Crystal record: Ba2LiO3 (Immm)

Ba2LiO3 was derived from Ba2AgO3 (Immm; itself a constructed crystal) by replacing Ag by Li.

We optimised the atoms and lattice with plane-wave r2SCAN, keeping the symmetry. For comparison we relaxed it with the hybrid HSE06 and PBEsol.

Computing times, on virtual CPUs of a shared AMD EPYC server
Method | k-points | One run
r2SCAN | 10×10×10 | 2 min on 1 CPU
PBEsol | 10×10×10 | 2 min on 1 CPU
r2SCAN (second run) | 10×10×10 | 61 s on 1 CPU
HSE06 | 8×8×8 | 59 s on 4 CPUs
One run is the wall time to compute the 6-atom cell from scratch, at fixed geometry with those k-points, plus any analysis of its bands, orbitals and charges, which differs between methods.

A machine-learned potential finds that this structure, once disturbed, distorts and gains at least 11 meV per atom. HSE06 tends to make a metal's bands too wide and its moments too large, so a GGA is often nearer to measurement. The density of states is a broadened average over interpolated bands, and can be 20% or more from the value at the Fermi level itself.

The crystal is orthorhombic (Immm). Its primitive cell in JSON:
{"lattice_angstrom": [[-3.7386, 0.0, 0.0], [0.0, 4.0479, 0.0], [1.8693, -2.024, -6.8215]], "species": ["O", "O", "O", "Li", "Ba", "Ba"], "fractional": [[0.0, 0.5, 0.0], [0.8427, 0.8427, 0.6854], [0.1573, 0.1573, 0.3146], [0.0, 0.0, 0.0], [0.6454, 0.6454, 0.2908], [0.3546, 0.3546, 0.7092]]}

At 0 K, r2SCAN finds no imaginary vibration at the zone centre, though HSE06 finds it unstable, with imaginary vibration at the zone centre (down to 474i cm⁻¹).

Property | Method and value
Formation energy (eV/atom) | r2SCAN gives −2.200, HSE06 gives −1.919, PBEsol gives −2.102
Volume per atom (Å³) | r2SCAN gives 17.21, HSE06 gives 17.09, PBEsol gives 16.64
Bulk modulus (GPa) | PBEsol gives 70
Density of states at E_F (states/eV per atom) | r2SCAN gives 1.43, HSE06 gives 0.59, PBEsol gives 1.40
Shear modulus (GPa) | PBEsol gives 17

It has no band gap in r2SCAN, and the states at the Fermi level are mainly O p. It has none in HSE06 either.